Relaxed point defects in Tm2TiO5 (Pnma)

Each is one defect in a periodic cell, named by the atoms that it adds and removes. Nearby atoms may have rearranged, and its site needn't be the most stable one. Unless it was free, the lattice is the bulk crystal's, which may come from another functional.

Ti in place of one O atom (O59Ti13Tm24, charge +2, atomic moments summing to 1.8 μB), loosely relaxed in r2SCAN:
96
Lattice="10.1788 0 0 0 10.8595 0 0 0 11.119" pbc="T T T"
O 2.273 0.905 0.509
O 2.259 4.548 0.518
O 2.259 8.123 0.518
Tm 3.679 2.712 0.613
Tm 3.681 6.335 0.649
Tm 3.679 9.958 0.613
O 5.033 0.906 1.112
O 7.839 0.905 1.202
O 4.989 4.496 1.207
O 4.989 8.175 1.207
Ti 8.437 2.749 1.262
O 7.713 4.538 1.273
Ti 8.4 6.335 1.291
O 7.713 8.133 1.272
Ti 8.438 9.921 1.262
O 10.167 2.757 1.652
O 10.131 6.335 1.724
O 10.167 9.913 1.651
Tm 1.106 0.905 2.41
O 2.444 2.659 2.523
Tm 1.159 4.542 2.487
Tm 1.158 8.128 2.487
O 2.443 10.011 2.523
O 2.485 6.336 2.581
Tm 6.371 0.905 2.881
O 7.62 2.713 2.99
O 7.543 6.335 3.006
O 7.62 9.956 2.989
Tm 6.282 4.525 3.054
Tm 6.281 8.146 3.054
O 5.08 2.496 3.882
O 5.026 6.335 3.868
O 5.08 10.171 3.881
Ti 3.304 2.76 4.154
Ti 3.303 9.91 4.153
Ti 3.294 6.335 4.287
O 10.081 0.906 4.393
O 2.559 4.519 4.36
O 10.042 4.53 4.39
O 10.042 8.141 4.39
O 2.56 8.151 4.361
Tm 8.793 2.76 4.896
Tm 8.715 6.335 4.903
Tm 8.792 9.911 4.896
O 7.319 4.499 5.043
O 7.319 8.172 5.043
O 7.004 0.904 5.069
Ti 4.639 0.904 5.302
O 3.128 2.365 6.008
O 3.129 10.308 6.008
O 2.763 6.334 6.104
Tm 1.35 0.906 6.234
Tm 1.287 4.591 6.226
Tm 1.287 8.078 6.227
O 0.148 2.722 6.71
O 0.017 6.335 6.707
O 0.149 9.948 6.709
O 7.617 2.699 6.834
O 7.459 6.335 6.82
O 7.618 9.971 6.835
Ti 6.923 0.906 6.945
Ti 6.814 4.511 6.873
Ti 6.814 8.16 6.873
O 5.086 4.502 7.289
O 5.086 8.169 7.29
O 5.143 0.906 7.361
O 2.559 0.906 8.148
Tm 3.86 2.728 8.125
O 2.54 4.497 8.074
Tm 3.871 6.336 8.051
O 2.54 8.174 8.073
Tm 3.86 9.943 8.124
O 7.713 0.906 8.635
Tm 8.995 2.736 8.649
O 7.635 4.519 8.569
Tm 8.917 6.335 8.636
O 7.636 8.151 8.569
Tm 8.995 9.934 8.649
O 10.171 0.906 9.411
O 10.171 4.553 9.392
O 10.171 8.117 9.391
Ti 1.718 0.906 9.827
Ti 1.721 4.539 9.814
O 2.421 6.335 9.813
Ti 1.721 8.132 9.814
O 2.385 2.731 9.863
O 2.385 9.94 9.862
O 5.13 2.716 9.956
O 5.121 6.335 9.972
O 5.13 9.954 9.955
Tm 6.467 0.905 10.471
Tm 6.431 4.529 10.483
Tm 6.431 8.141 10.483
O 7.871 2.752 10.589
O 7.865 6.335 10.598
O 7.871 9.919 10.588

Ti in place of one O atom (O59Ti13Tm24, charge +4, atomic moments summing to 1.6 μB), loosely relaxed in r2SCAN:
96
Lattice="10.1788 0 0 0 10.8595 0 0 0 11.119" pbc="T T T"
O 2.251 0.905 0.504
O 2.26 4.535 0.529
O 2.261 8.135 0.529
Tm 3.674 2.706 0.612
Tm 3.674 9.965 0.613
Tm 3.68 6.335 0.656
O 5.032 0.906 1.12
O 7.872 0.905 1.207
O 4.978 4.475 1.234
O 4.978 8.195 1.233
Ti 8.421 2.765 1.259
O 7.704 4.545 1.278
Ti 8.403 6.335 1.283
O 7.704 8.125 1.278
Ti 8.423 9.905 1.258
O 10.157 2.791 1.633
O 10.159 9.881 1.632
O 10.138 6.336 1.716
Tm 0.986 0.907 2.317
Tm 1.139 4.556 2.47
Tm 1.14 8.116 2.47
O 2.42 2.582 2.582
O 2.492 6.336 2.6
O 2.419 10.09 2.585
Tm 6.381 0.904 2.855
O 7.606 2.707 3
O 7.551 6.335 3.006
O 7.608 9.961 2.999
Tm 6.302 4.542 3.053
Tm 6.301 8.13 3.053
O 5.042 2.411 3.934
O 5.043 6.335 3.885
O 5.044 10.251 3.933
Ti 3.298 2.869 4.149
Ti 3.3 9.802 4.15
Ti 3.315 6.334 4.295
O 10.127 0.904 4.395
O 2.557 4.538 4.376
O 10.053 4.544 4.394
O 2.562 8.133 4.375
O 10.054 8.127 4.394
Tm 8.833 2.795 4.878
Tm 8.697 6.336 4.909
Tm 8.832 9.875 4.879
O 7.334 4.49 5.044
O 7.334 8.181 5.043
O 6.841 0.902 5.089
Ti 4.77 0.906 5.325
O 3.178 2.223 5.888
O 3.175 10.448 5.886
O 2.755 6.335 6.103
Tm 1.289 0.907 6.32
Tm 1.252 4.631 6.26
Tm 1.253 8.04 6.259
O 0.173 2.742 6.713
O 10.162 6.336 6.723
O 0.174 9.929 6.713
O 7.667 2.68 6.819
O 7.428 6.335 6.824
O 7.668 9.989 6.821
Ti 6.818 4.504 6.871
Ti 6.818 8.166 6.871
Ti 6.985 0.905 6.981
O 5.167 0.905 7.284
O 5.081 4.472 7.256
O 5.081 8.2 7.254
Tm 3.884 6.336 8.044
O 2.6 0.905 8.129
Tm 3.871 2.736 8.137
O 2.552 4.487 8.064
O 2.552 8.184 8.064
Tm 3.87 9.934 8.137
O 7.622 4.508 8.57
O 7.622 8.162 8.57
O 7.717 0.905 8.669
Tm 9.004 2.749 8.669
Tm 8.895 6.335 8.652
Tm 9.005 9.921 8.669
O 0.019 0.906 9.349
O 0 4.561 9.382
O 0 8.11 9.382
Ti 1.732 0.906 9.81
Ti 1.725 4.541 9.815
O 2.424 6.335 9.812
Ti 1.726 8.13 9.814
O 2.388 2.729 9.856
O 5.114 2.708 9.946
O 2.388 9.942 9.856
O 5.115 9.962 9.946
O 5.112 6.335 9.975
Tm 6.465 0.906 10.484
Tm 6.416 4.533 10.487
Tm 6.417 8.137 10.486
O 7.855 2.757 10.596
O 7.852 6.335 10.602
O 7.855 9.914 10.596

Ti in place of one O atom (O59Ti13Tm24, charge +1, atomic moments summing to 0.9 μB), loosely relaxed in r2SCAN:
96
Lattice="10.1788 0 0 0 10.8595 0 0 0 11.119" pbc="T T T"
O 2.275 0.905 0.507
O 2.256 4.555 0.516
O 2.256 8.116 0.516
Tm 3.676 2.711 0.615
Tm 3.676 6.335 0.645
Tm 3.675 9.959 0.616
O 5.035 0.905 1.102
O 7.85 0.905 1.184
O 4.986 4.504 1.211
O 4.986 8.167 1.211
Ti 8.442 2.75 1.252
O 7.711 4.543 1.266
Ti 8.405 6.335 1.29
O 7.711 8.128 1.266
Ti 8.442 9.921 1.252
O 10.169 2.761 1.659
O 10.133 6.335 1.731
O 10.169 9.909 1.658
Tm 1.125 0.906 2.446
O 2.465 2.661 2.507
Tm 1.175 4.528 2.503
Tm 1.175 8.142 2.503
O 2.465 10.01 2.508
O 2.484 6.336 2.586
Tm 6.377 0.905 2.871
O 7.608 2.726 2.964
O 7.533 6.335 3
O 7.608 9.944 2.964
Tm 6.271 4.523 3.056
Tm 6.271 8.148 3.056
O 5.092 2.44 3.936
O 5.028 6.335 3.873
O 5.093 10.228 3.937
Ti 3.288 2.68 4.177
Ti 3.29 9.99 4.176
Ti 3.293 6.335 4.288
O 10.045 0.905 4.372
O 2.583 4.492 4.359
O 10.039 4.534 4.385
O 10.039 8.136 4.385
O 2.585 8.178 4.361
Tm 8.768 2.728 4.891
Tm 8.714 6.334 4.896
Tm 8.769 9.941 4.891
O 7.132 0.907 5.002
O 7.308 4.503 5.032
O 7.309 8.167 5.032
Ti 4.813 0.905 5.383
O 3.162 2.349 6.035
O 3.165 10.325 6.034
O 2.756 6.334 6.1
Tm 1.37 0.906 6.192
Tm 1.289 4.58 6.208
Tm 1.289 8.088 6.208
O 0.146 2.719 6.693
O 0.02 6.335 6.7
O 0.147 9.951 6.692
O 7.602 2.713 6.825
O 7.466 6.335 6.814
O 7.604 9.956 6.825
Ti 6.875 0.904 6.9
Ti 6.809 4.507 6.866
Ti 6.809 8.163 6.866
O 5.082 4.51 7.305
O 5.082 8.161 7.305
O 5.114 0.907 7.502
Tm 3.862 6.335 8.048
Tm 3.854 2.711 8.129
O 2.527 4.497 8.07
O 2.527 8.174 8.069
Tm 3.855 9.961 8.128
O 2.513 0.906 8.152
O 7.702 0.905 8.625
Tm 8.975 2.72 8.629
O 7.631 4.524 8.567
Tm 8.913 6.335 8.627
O 7.631 8.146 8.567
Tm 8.976 9.95 8.63
O 10.148 0.905 9.439
O 10.165 4.548 9.388
O 10.165 8.122 9.387
Ti 1.699 0.906 9.833
Ti 1.715 4.537 9.808
O 2.418 6.336 9.81
Ti 1.716 8.134 9.808
O 2.376 2.732 9.869
O 2.376 9.939 9.868
O 5.127 2.734 9.971
O 5.116 6.335 9.973
O 5.127 9.936 9.971
Tm 6.462 0.905 10.437
Tm 6.43 4.53 10.483
Tm 6.43 8.14 10.482
O 7.87 2.759 10.58
O 7.872 6.335 10.594
O 7.87 9.911 10.58

Ti in place of one O atom (O59Ti13Tm24, charge +3, atomic moments summing to 0.8 μB), loosely relaxed in r2SCAN:
96
Lattice="10.1788 0 0 0 10.8595 0 0 0 11.119" pbc="T T T"
O 2.259 0.906 0.504
O 2.257 4.547 0.518
O 2.257 8.124 0.518
Tm 3.674 2.71 0.609
Tm 3.678 6.336 0.65
Tm 3.673 9.96 0.609
O 5.024 0.906 1.113
O 7.847 0.906 1.206
O 4.981 4.485 1.222
O 4.981 8.185 1.22
Ti 8.419 2.756 1.265
O 7.704 4.544 1.277
Ti 8.402 6.336 1.284
O 7.704 8.127 1.275
Ti 8.42 9.914 1.263
O 10.149 2.774 1.658
O 10.133 6.335 1.719
O 10.151 9.897 1.653
Tm 1.044 0.906 2.365
O 2.426 2.63 2.532
Tm 1.153 4.547 2.478
Tm 1.15 8.124 2.478
O 2.423 10.041 2.53
O 2.485 6.337 2.593
Tm 6.362 0.905 2.865
O 7.592 2.713 2.997
O 7.542 6.337 3.005
O 7.594 9.957 2.995
Tm 6.289 4.543 3.053
Tm 6.287 8.131 3.053
O 5.039 2.412 3.945
O 5.029 6.336 3.877
O 5.038 10.248 3.935
Ti 3.273 9.898 4.149
Ti 3.276 2.772 4.152
Ti 3.298 6.335 4.291
O 10.083 0.906 4.39
O 2.564 4.514 4.371
O 10.044 4.539 4.389
O 10.042 8.134 4.389
O 2.563 8.158 4.372
Tm 8.817 2.78 4.881
Tm 8.705 6.337 4.904
Tm 8.811 9.894 4.884
O 7.323 4.496 5.041
O 7.32 8.177 5.043
O 6.896 0.893 5.075
Ti 4.752 0.897 5.336
O 3.21 2.282 5.963
O 3.218 10.389 5.963
O 2.757 6.335 6.103
Tm 1.269 4.613 6.238
Tm 1.267 8.058 6.238
Tm 1.342 0.906 6.262
O 0.178 2.724 6.703
O 0 6.335 6.71
O 0.179 9.947 6.703
O 7.65 2.687 6.82
O 7.447 6.335 6.822
O 7.652 9.98 6.828
Ti 6.821 4.508 6.872
Ti 6.821 8.164 6.874
Ti 6.956 0.906 6.966
O 5.151 0.907 7.337
O 5.091 4.489 7.279
O 5.091 8.183 7.282
Tm 3.882 6.336 8.044
O 2.572 0.905 8.138
Tm 3.867 2.731 8.134
O 2.549 4.49 8.061
O 2.548 8.181 8.061
Tm 3.866 9.939 8.135
O 7.634 4.51 8.568
Tm 8.91 6.334 8.642
O 7.635 8.157 8.571
O 7.717 0.907 8.658
Tm 9.005 2.739 8.658
Tm 9.005 9.931 8.66
O 0.001 0.906 9.396
O 0 4.556 9.378
O 0 8.113 9.378
Ti 1.722 0.906 9.819
Ti 1.726 4.54 9.808
O 2.428 6.335 9.803
Ti 1.726 8.13 9.808
O 2.387 2.731 9.857
O 2.386 9.94 9.858
O 5.127 2.713 9.952
O 5.12 6.334 9.976
O 5.127 9.958 9.952
Tm 6.467 0.906 10.478
Tm 6.426 4.529 10.483
Tm 6.425 8.141 10.482
O 7.869 2.757 10.593
O 7.864 6.334 10.597
O 7.868 9.915 10.592

Ti in place of one O atom (O59Ti13Tm24, charge -2), loosely relaxed in r2SCAN:
96
Lattice="10.1788 0 0 0 10.8595 0 0 0 11.119" pbc="T T T"
Ti 1.111 9.973 0.543
Tm 3.748 2.792 0.649
O 2.293 4.558 0.561
Tm 3.649 6.371 0.614
O 2.164 8.155 0.612
Tm 3.957 9.936 0.691
O 5.022 0.953 1.148
Ti 8.518 9.967 1.136
O 7.791 0.93 1.224
O 5.016 4.551 1.172
O 5.065 8.113 1.162
O 7.817 8.146 1.223
Ti 8.46 2.734 1.283
O 7.744 4.54 1.254
Ti 8.473 6.349 1.289
O 10.178 2.777 1.791
O 0.016 6.315 1.782
O 10.144 9.958 2.217
O 2.568 2.696 2.548
Tm 1.253 4.533 2.53
O 2.488 10.025 2.463
O 2.577 6.327 2.6
Tm 1.147 1.013 2.706
Tm 1.204 8.074 2.693
Tm 6.364 0.879 3.047
O 7.603 2.729 2.978
Tm 6.303 4.543 3.049
O 7.617 6.346 2.981
O 7.605 9.965 3.015
Tm 6.368 8.191 3.054
O 5.035 9.97 3.757
O 5.099 2.717 3.87
O 5.114 6.345 3.903
Ti 3.303 9.983 4.234
Ti 3.373 2.711 4.305
O 2.708 4.521 4.321
O 10.132 4.531 4.349
Ti 3.385 6.353 4.317
O 2.68 8.158 4.327
O 2.628 0.928 4.352
O 10.096 0.995 4.492
O 10.131 8.063 4.497
Tm 8.836 9.957 4.848
Tm 8.788 2.755 4.924
Tm 8.805 6.316 4.926
O 7.387 0.921 5.018
O 7.355 4.537 5.01
O 7.401 8.147 5.021
O 2.819 2.71 6.12
O 2.796 6.349 6.127
O 2.815 9.966 6.069
Tm 1.384 4.523 6.193
Tm 1.331 0.914 6.352
Tm 1.333 8.156 6.361
O 0.034 2.836 6.673
O 0.043 6.217 6.679
O 0.072 9.962 6.661
Ti 6.85 0.892 6.847
O 7.49 2.737 6.791
Ti 6.781 4.544 6.835
O 7.505 6.334 6.791
O 7.532 9.963 6.801
Ti 6.852 8.172 6.852
O 5.118 0.927 7.245
O 5.053 4.538 7.243
O 5.122 8.134 7.253
O 2.663 0.852 8.135
Tm 3.862 2.687 8.104
Tm 3.844 6.36 8.106
O 2.673 8.242 8.149
Tm 3.939 9.974 8.1
O 2.566 4.482 8.154
Tm 8.937 2.753 8.538
O 7.575 4.54 8.546
Tm 8.97 6.319 8.544
O 7.632 0.936 8.559
O 7.649 8.129 8.559
Tm 9.108 9.951 8.7
O 0.061 1.032 8.787
O 0.095 8.025 8.808
O 10.163 4.519 9.405
Ti 1.59 0.882 9.78
Ti 1.722 4.524 9.848
Ti 1.648 8.258 9.809
O 2.382 6.334 9.861
O 5.234 9.957 9.946
O 2.39 2.667 9.999
O 5.16 2.758 9.952
O 5.147 6.337 9.955
O 2.599 10.018 10.091
Tm 6.511 0.932 10.45
Tm 6.518 8.135 10.449
Tm 6.479 4.55 10.478
O 7.819 9.966 10.506
O 7.935 2.75 10.575
O 7.945 6.326 10.577

Ti in place of one O atom (O59Ti13Tm24, charge -1, atomic moments summing to 2.7 μB), loosely relaxed in r2SCAN:
96
Lattice="10.1788 0 0 0 10.8595 0 0 0 11.119" pbc="T T T"
O 2.297 0.9 0.505
O 2.289 4.54 0.526
O 2.282 8.134 0.525
Tm 3.68 2.711 0.607
Tm 3.669 6.335 0.637
Tm 3.684 9.958 0.608
O 5.049 0.906 1.15
O 7.84 0.906 1.217
O 5.004 4.501 1.22
O 7.737 4.539 1.243
O 7.739 8.127 1.245
O 5.005 8.17 1.22
Ti 8.455 2.74 1.262
Ti 8.442 6.332 1.273
Ti 8.45 9.931 1.266
O 0.018 2.748 1.672
O 0.007 6.333 1.698
O 0.013 9.921 1.676
Tm 1.165 0.901 2.432
O 2.5 2.658 2.513
Tm 1.203 4.538 2.488
Tm 1.196 8.132 2.493
O 2.507 10.002 2.519
O 2.519 6.341 2.564
Tm 6.406 0.911 2.977
O 7.616 2.746 2.98
O 7.579 6.332 2.997
O 7.604 9.925 2.981
Tm 6.318 4.537 3.057
Tm 6.325 8.124 3.053
O 5.078 6.335 3.892
O 5.147 2.467 4.039
O 5.13 10.24 4.039
Ti 3.327 2.744 4.174
Ti 3.33 9.928 4.183
O 2.606 4.533 4.348
Ti 3.329 6.333 4.285
O 2.592 8.142 4.347
O 0.06 0.901 4.368
O 10.1 4.553 4.371
O 10.091 8.113 4.374
Tm 8.802 2.745 4.892
Tm 8.75 6.331 4.906
Tm 8.801 9.924 4.891
O 7.558 0.904 4.959
O 7.369 4.519 5.015
O 7.365 8.147 5.014
Ti 4.443 0.934 5.435
O 2.973 2.455 6.062
O 2.767 6.339 6.114
O 2.974 10.22 6.057
Tm 1.299 0.901 6.239
Tm 1.339 4.56 6.202
Tm 1.325 8.102 6.204
O 0.084 2.734 6.708
O 0.039 6.332 6.708
O 0.078 9.931 6.712
Ti 6.858 0.906 6.754
O 7.529 2.72 6.783
Ti 6.78 4.521 6.848
O 7.472 6.333 6.804
Ti 6.781 8.145 6.848
O 7.523 9.947 6.783
O 5.041 4.52 7.28
O 5.042 8.149 7.278
O 5.056 0.921 7.437
Tm 3.835 2.723 8.139
O 2.511 4.504 8.086
Tm 3.831 6.335 8.064
O 2.514 8.172 8.082
Tm 3.844 9.95 8.136
O 2.517 0.9 8.156
O 7.61 0.905 8.577
Tm 8.9 2.707 8.611
O 7.601 4.518 8.561
Tm 8.898 6.332 8.615
O 7.603 8.148 8.561
Tm 8.896 9.963 8.612
O 10.121 0.903 9.396
O 10.12 4.535 9.398
O 10.127 8.134 9.395
Ti 1.678 0.905 9.827
Ti 1.679 4.533 9.815
O 2.378 6.339 9.833
Ti 1.684 8.138 9.815
O 2.354 2.718 9.872
O 2.364 9.948 9.869
O 5.107 2.739 9.972
O 5.1 6.335 9.971
O 5.11 9.933 9.969
Tm 6.476 0.907 10.459
Tm 6.446 4.53 10.488
Tm 6.448 8.137 10.488
O 7.84 2.734 10.567
O 7.848 6.334 10.565
O 7.839 9.935 10.569

Ti in place of one O atom (O59Ti13Tm24, charge +4, atomic moments summing to 1.6 μB), loosely relaxed in HSE06:
96
Lattice="10.1788 0 0 0 10.8595 0 0 0 11.119" pbc="T T T"
O 2.251 0.903 0.492
O 2.259 4.537 0.514
O 2.26 8.137 0.516
Tm 3.677 2.707 0.608
Tm 3.678 9.964 0.608
Tm 3.68 6.335 0.651
O 5.037 0.903 1.118
O 7.862 0.905 1.216
O 4.982 4.48 1.229
O 4.982 8.19 1.231
Ti 8.41 2.763 1.262
O 7.704 4.547 1.286
Ti 8.398 6.335 1.29
O 7.705 8.125 1.286
Ti 8.412 9.908 1.262
O 10.134 2.786 1.636
O 10.137 9.885 1.638
O 10.123 6.335 1.71
Tm 0.989 0.909 2.314
Tm 1.135 4.555 2.461
Tm 1.136 8.115 2.461
O 2.412 2.59 2.575
O 2.482 6.335 2.601
O 2.412 10.086 2.586
Tm 6.376 0.905 2.864
O 7.6 2.711 2.998
O 7.548 6.334 3.008
O 7.601 9.96 2.998
Tm 6.298 4.54 3.057
Tm 6.302 8.128 3.057
O 5.016 2.405 3.93
O 5.024 6.333 3.884
O 5.016 10.254 3.93
Ti 3.286 2.864 4.141
Ti 3.289 9.804 4.143
Ti 3.31 6.33 4.287
O 10.124 0.905 4.397
O 2.561 4.533 4.367
O 10.054 4.546 4.397
O 2.572 8.137 4.366
O 10.059 8.128 4.397
Tm 8.831 2.797 4.885
Tm 8.7 6.336 4.915
Tm 8.832 9.876 4.886
O 6.848 0.901 5.097
O 7.336 4.492 5.057
O 7.338 8.179 5.057
Ti 4.776 0.906 5.343
O 3.18 2.222 5.875
O 3.173 10.45 5.868
O 2.756 6.335 6.09
Tm 1.286 0.91 6.31
Tm 1.253 4.632 6.252
Tm 1.254 8.039 6.252
O 0.173 2.744 6.712
O 10.166 6.336 6.722
O 0.176 9.929 6.711
O 7.659 2.678 6.828
O 7.436 6.335 6.836
O 7.661 9.993 6.83
Ti 6.826 4.511 6.88
Ti 6.827 8.161 6.879
Ti 6.977 0.906 6.981
O 5.182 0.902 7.298
O 5.103 4.473 7.26
O 5.103 8.197 7.258
Tm 3.881 6.335 8.04
O 2.605 0.904 8.128
Tm 3.875 2.736 8.137
O 2.56 4.488 8.063
O 2.56 8.182 8.063
Tm 3.876 9.933 8.139
O 7.635 4.511 8.571
O 7.634 8.16 8.571
O 7.716 0.905 8.658
Tm 9.001 2.748 8.674
Tm 8.902 6.336 8.662
Tm 9.002 9.924 8.673
O 0.035 0.905 9.349
O 0.017 4.557 9.385
O 0.018 8.118 9.385
Ti 1.737 0.905 9.802
O 2.389 2.728 9.847
Ti 1.732 4.54 9.806
O 2.421 6.335 9.803
Ti 1.732 8.132 9.807
O 2.391 9.942 9.847
O 5.113 2.712 9.95
O 5.112 6.335 9.975
O 5.113 9.96 9.951
Tm 6.463 0.905 10.488
Tm 6.418 4.534 10.491
Tm 6.419 8.137 10.492
O 7.855 2.753 10.603
O 7.856 6.335 10.614
O 7.856 9.917 10.604

Ti in place of one O atom (O59Ti13Tm24, charge +3, atomic moments summing to 0.8 μB), loosely relaxed in HSE06:
96
Lattice="10.1788 0 0 0 10.8595 0 0 0 11.119" pbc="T T T"
O 2.265 0.905 0.491
O 2.258 4.548 0.505
O 2.258 8.124 0.505
Tm 3.678 2.712 0.604
Tm 3.681 6.335 0.645
Tm 3.679 9.957 0.604
O 5.032 0.905 1.11
O 7.834 0.906 1.215
O 4.987 4.489 1.22
O 4.987 8.179 1.219
Ti 8.412 2.753 1.27
O 7.705 4.544 1.287
Ti 8.397 6.336 1.295
O 7.705 8.128 1.286
Ti 8.412 9.918 1.269
O 10.13 2.767 1.659
O 10.118 6.334 1.714
O 10.131 9.902 1.657
Tm 1.056 0.906 2.361
O 2.418 2.643 2.524
Tm 1.149 4.547 2.471
Tm 1.148 8.124 2.471
O 2.416 10.03 2.525
O 2.478 6.335 2.593
Tm 6.355 0.906 2.875
O 7.589 2.712 2.998
O 7.538 6.335 3.01
O 7.589 9.959 2.997
Tm 6.287 4.539 3.06
Tm 6.287 8.133 3.06
O 5.013 2.422 3.924
O 5.013 6.334 3.875
O 5.012 10.245 3.917
Ti 3.271 2.772 4.137
Ti 3.27 9.899 4.135
Ti 3.297 6.334 4.282
O 10.084 0.906 4.391
O 2.568 4.51 4.36
O 10.046 4.542 4.394
O 10.046 8.132 4.394
O 2.569 8.161 4.36
Tm 8.821 2.783 4.889
Tm 8.707 6.337 4.914
Tm 8.816 9.891 4.891
O 6.886 0.898 5.094
O 7.327 4.497 5.057
O 7.326 8.175 5.058
Ti 4.73 0.901 5.344
O 3.197 2.293 5.946
O 3.202 10.376 5.946
O 2.76 6.334 6.088
Tm 1.273 4.615 6.23
Tm 1.272 8.055 6.229
Tm 1.339 0.906 6.253
O 0.18 2.729 6.703
O 0.004 6.335 6.712
O 0.181 9.942 6.703
O 7.646 2.684 6.831
O 7.453 6.335 6.837
O 7.647 9.987 6.836
Ti 6.828 4.514 6.882
Ti 6.828 8.158 6.884
Ti 6.952 0.907 6.968
O 5.172 0.904 7.332
O 5.111 4.491 7.28
O 5.111 8.179 7.282
Tm 3.88 6.335 8.04
O 2.581 0.904 8.137
Tm 3.867 2.733 8.127
O 2.557 4.493 8.062
O 2.556 8.176 8.062
Tm 3.868 9.936 8.128
O 7.719 0.906 8.644
O 7.645 4.513 8.571
O 7.644 8.157 8.573
Tm 9.004 2.74 8.666
Tm 8.914 6.336 8.655
Tm 9.004 9.932 8.667
O 0.018 0.905 9.398
O 0.016 4.554 9.387
O 0.016 8.12 9.387
Ti 1.729 0.905 9.811
O 2.388 2.731 9.848
Ti 1.733 4.54 9.802
O 2.426 6.335 9.797
Ti 1.733 8.13 9.802
O 2.389 9.939 9.848
O 5.122 2.717 9.95
O 5.118 6.333 9.975
O 5.122 9.955 9.951
Tm 6.461 0.906 10.48
Tm 6.426 4.53 10.49
Tm 6.425 8.139 10.49
O 7.867 2.751 10.602
O 7.865 6.334 10.614
O 7.865 9.92 10.602

Ti in place of one O atom (O59Ti13Tm24, charge +2, atomic moments summing to 1.8 μB), loosely relaxed in HSE06:
96
Lattice="10.1788 0 0 0 10.8595 0 0 0 11.119" pbc="T T T"
O 2.279 0.904 0.498
O 2.262 4.548 0.504
O 2.262 8.124 0.504
Tm 3.686 2.714 0.608
Tm 3.685 6.335 0.641
Tm 3.687 9.956 0.608
O 5.041 0.904 1.11
O 7.824 0.905 1.212
O 4.996 4.501 1.204
O 4.997 8.169 1.204
Ti 8.426 2.745 1.269
O 7.714 4.538 1.283
Ti 8.397 6.335 1.302
O 7.715 8.133 1.283
Ti 8.426 9.925 1.269
O 10.144 2.753 1.656
O 10.118 6.334 1.718
O 10.144 9.917 1.656
Tm 1.11 0.906 2.404
O 2.437 2.67 2.52
Tm 1.155 4.542 2.48
Tm 1.156 8.13 2.48
O 2.436 10.004 2.521
O 2.479 6.335 2.579
Tm 6.36 0.905 2.892
O 7.609 2.712 2.991
O 7.54 6.334 3.01
O 7.609 9.958 2.991
Tm 6.281 4.523 3.06
Tm 6.281 8.147 3.06
O 5.049 2.504 3.875
O 5.011 6.333 3.868
O 5.05 10.162 3.876
Ti 3.293 2.764 4.146
Ti 3.293 9.908 4.146
O 2.56 4.52 4.345
Ti 3.294 6.335 4.275
O 2.563 8.151 4.346
O 10.083 0.905 4.395
O 10.042 4.532 4.394
O 10.043 8.14 4.394
Tm 8.793 2.759 4.904
Tm 8.718 6.335 4.912
Tm 8.792 9.912 4.904
O 7.016 0.904 5.081
O 7.323 4.5 5.058
O 7.323 8.17 5.058
Ti 4.626 0.905 5.319
O 3.104 2.38 5.992
O 3.105 10.294 5.991
O 2.767 6.334 6.087
Tm 1.339 0.906 6.232
Tm 1.291 4.591 6.216
Tm 1.291 8.079 6.216
O 0.144 2.728 6.711
O 0.021 6.334 6.708
O 0.145 9.943 6.711
O 7.611 2.697 6.845
O 7.467 6.335 6.834
O 7.612 9.974 6.846
Ti 6.92 0.906 6.949
Ti 6.824 4.516 6.882
Ti 6.824 8.155 6.882
O 5.107 4.504 7.286
O 5.107 8.167 7.286
O 5.161 0.904 7.36
Tm 3.872 6.335 8.043
O 2.571 0.905 8.146
Tm 3.862 2.73 8.117
O 2.551 4.499 8.072
O 2.551 8.17 8.071
Tm 3.863 9.941 8.116
O 7.718 0.905 8.625
O 7.647 4.522 8.572
Tm 8.924 6.336 8.648
O 7.647 8.149 8.572
Tm 8.995 2.736 8.657
Tm 8.995 9.935 8.656
O 0.013 0.904 9.412
O 0.012 4.551 9.398
O 0.012 8.123 9.398
Ti 1.728 0.905 9.819
Ti 1.731 4.538 9.806
O 2.422 6.335 9.804
Ti 1.731 8.133 9.806
O 2.389 2.73 9.853
O 2.39 9.939 9.852
O 5.126 2.721 9.953
O 5.121 6.334 9.968
O 5.126 9.95 9.953
Tm 6.461 0.905 10.472
Tm 6.432 4.53 10.49
Tm 6.432 8.139 10.49
O 7.869 2.747 10.598
O 7.869 6.334 10.614
O 7.868 9.923 10.598
